Relaxed structures: In0.3125Ga0.6875As0.25Sb0.75/In0.5625Al0.1875Ga0.25As0.4375Sb0.5625 on GaSb(001)

Each layer is strained to the substrate's lattice, and an alloy is one quasirandom cell.

Bulk In0.5625Al0.1875Ga0.25As0.4375Sb0.5625, strained in its (001) plane (3 Al, 7 As, 4 Ga, 9 In and 9 Sb atoms), relaxed in r2SCAN+rVV10:
32
Lattice="8.6394 0 0 0 8.6394 0 0 0 12.3795" pbc="T T T"
In 0.04 4.153 0.588
In 4.282 4.291 0.726
In 8.585 0.113 0.751
Al 4.418 0.054 0.879
As 6.426 0.051 2.29
Sb 6.519 4.3 2.336
Sb 2.235 0.126 2.375
Sb 2.125 4.18 2.458
In 6.514 6.6 3.899
In 6.428 2.069 3.999
In 2.103 6.507 3.98
Ga 2.193 2.112 4.077
As 0.085 2.102 5.367
As 4.219 2.099 5.549
As 8.609 6.551 5.478
Sb 4.33 6.502 5.666
In 0.027 4.292 6.828
Ga 4.286 4.153 6.946
In 0.029 0.049 7.015
Al 4.289 0.142 7.11
As 6.409 0.148 8.428
As 2.231 0.05 8.529
Sb 6.417 4.186 8.454
Sb 2.221 4.293 8.571
Al 2.213 6.637 9.923
In 6.419 6.588 9.894
Ga 2.107 2.036 10.025
Ga 6.543 2.051 9.989
As 8.629 2.068 11.353
Sb 4.345 2.031 11.501
Sb 0.077 6.512 11.465
Sb 4.236 6.63 11.62

A superlattice of the two layers (4 Al, 17 As, 20 Ga, 24 In and 31 Sb atoms), relaxed in r2SCAN:
96
Lattice="8.6394 0 0 0 8.6394 0 0 0 37.0106" pbc="T T T"
Ga 8.586 4.32 0.624
Ga 4.365 4.22 0.716
In 8.623 0 0.815
Ga 4.322 0.055 0.825
Sb 2.133 4.319 2.095
As 2.261 0.014 2.17
Sb 6.498 4.376 2.269
As 6.367 8.58 2.252
In 2.186 2.089 3.738
In 2.184 6.566 3.733
In 6.457 2.037 3.818
Ga 6.436 6.616 3.761
Sb 4.379 6.526 5.43
Sb 8.563 6.634 5.357
Sb 0.035 2.017 5.45
Sb 4.29 2.139 5.53
In 8.623 4.337 6.935
Ga 4.329 4.355 6.924
Ga 4.237 8.629 7.044
Ga 0.098 8.636 7.088
As 2.19 0.003 8.485
Sb 6.466 0.012 8.496
Sb 2.268 4.325 8.524
Sb 6.364 4.3 8.552
Ga 2.2 6.596 9.891
Ga 2.277 2.055 9.974
Ga 6.449 6.496 9.982
Ga 6.342 2.132 10.06
Sb 8.638 2.196 11.398
Sb 0.028 6.445 11.378
As 4.306 2.082 11.493
Sb 4.299 6.53 11.471
Ga 4.296 4.225 12.798
Ga 0.022 4.33 12.914
Ga 4.331 0.058 13.005
In 8.611 8.629 13.087
As 2.279 0.024 14.386
Sb 2.202 4.303 14.384
Sb 6.437 4.403 14.359
As 6.348 8.57 14.478
In 6.429 2.103 15.949
Ga 6.399 6.566 15.939
In 2.231 2.049 16.017
In 2.225 6.599 15.98
Sb 8.534 6.536 17.509
Sb 8.626 2.094 17.604
Sb 4.419 6.607 17.684
Sb 4.361 2.057 17.776
In 0.017 4.323 19.208
In 4.317 4.352 19.296
Al 4.454 8.634 19.397
In 8.54 8.622 19.373
As 6.393 0.011 20.894
Sb 2.257 0.058 20.892
Sb 2.146 4.24 21.008
Sb 6.509 4.326 20.953
In 6.486 6.596 22.523
Ga 2.195 2.101 22.554
In 6.433 2.061 22.554
In 2.129 6.515 22.586
As 0.105 2.095 23.886
As 8.614 6.548 24.042
As 4.205 2.092 24.068
Sb 4.325 6.496 24.279
In 0.038 4.278 25.366
In 0.037 0.055 25.549
Ga 4.28 4.127 25.495
Al 4.287 0.157 25.65
As 6.41 0.152 26.95
Sb 6.419 4.175 26.983
As 2.235 0.055 27.053
Sb 2.223 4.286 27.112
Al 2.219 6.642 28.436
In 6.412 6.59 28.413
Ga 2.111 2.027 28.543
Ga 6.54 2.043 28.51
As 8.634 2.056 29.844
Sb 4.34 2.015 30.015
Sb 0.085 6.513 29.963
Sb 4.226 6.645 30.143
In 0.059 4.139 31.433
In 8.598 0.117 31.618
In 4.272 4.286 31.589
Al 4.402 0.062 31.795
As 6.448 0.064 33.147
Sb 6.531 4.291 33.145
Sb 2.205 0.154 33.297
Sb 2.12 4.147 33.317
In 6.558 6.584 34.691
In 6.46 2.092 34.835
In 2.048 6.477 34.804
Ga 2.174 2.141 35.023
As 0.036 2.201 36.319
As 8.587 6.439 36.342
As 4.284 2.113 36.398
Sb 4.341 6.491 36.361
